Relaxed structures from a DFT study of perovskite SrTiO3; (001) film clamped to the lattice of CaRuO3

They can include metastable forms, forms that only their symmetry keeps from distorting, and reference structures, such as a clean host or a free molecule. Many lattices were held, and may come from another functional. Learned potentials proposed many of the starting structures, and made any amorphous part.

A crystal, started in the perovskite structure (SrTiO3), loosely relaxed in PBEsol while clamped as a (001) film:
{"group": "Cmce", "cell": {"a": 7.617, "b": 7.943, "c": 7.617}, "sites": [["O", "8d", 0.2149, 0, 0.5], ["O", "8e", 0.25, 0.2468, 0.25], ["O", "8f", 0, 0.0042, 0.7851], ["Sr", "8f", 0, 0.2499, 0.5017], ["Ti", "8e", 0.25, 0.0066, 0.25]]}

A crystal, started in the perovskite structure (SrTiO3), loosely relaxed in PBEsol while clamped as a (001) film:
{"group": "Pna2_1", "cell": {"a": 5.386, "b": 5.386, "c": 7.99}, "sites": [["O", "4a", 0.0002, 0.4941, 0.9945], ["O", "4a", 0.2226, 0.777, 0.7476], ["O", "4a", 0.2238, 0.7765, 0.2416], ["Sr", "4a", 0.0018, 0.0005, 0.5065], ["Ti", "4a", 0.0002, 0.5003, 0.2613]]}

A crystal, started in the perovskite structure (SrTiO3), relaxed in PBEsol while clamped as a (001) film:
{"group": "I4cm", "cell": {"a": 5.386, "c": 7.978}, "sites": [["O", "4a", 0, 0, 0.4912], ["O", "8c", 0.2159, 0.2841, 0.7419], ["Sr", "4b", 0, 0.5, 0.0006], ["Ti", "4a", 0, 0, 0.2565]]}

A crystal, started in the perovskite structure (SrTiO3), relaxed in r2SCAN+rVV10 while clamped as a (001) film:
{"group": "I4cm", "cell": {"a": 5.397, "c": 7.976}, "sites": [["O", "4a", 0, 0, 0.4913], ["O", "8c", 0.2196, 0.2804, 0.7422], ["Sr", "4b", 0, 0.5, 0.0004], ["Ti", "4a", 0, 0, 0.2558]]}

A crystal, started in the perovskite structure (SrTiO3), relaxed in LDA while clamped as a (001) film:
{"group": "I4cm", "cell": {"a": 5.335, "c": 7.882}, "sites": [["O", "4a", 0, 0, 0.4931], ["O", "8c", 0.2129, 0.2871, 0.7431], ["Sr", "4b", 0, 0.5, 0.4989], ["Ti", "4a", 0, 0, 0.2537]]}
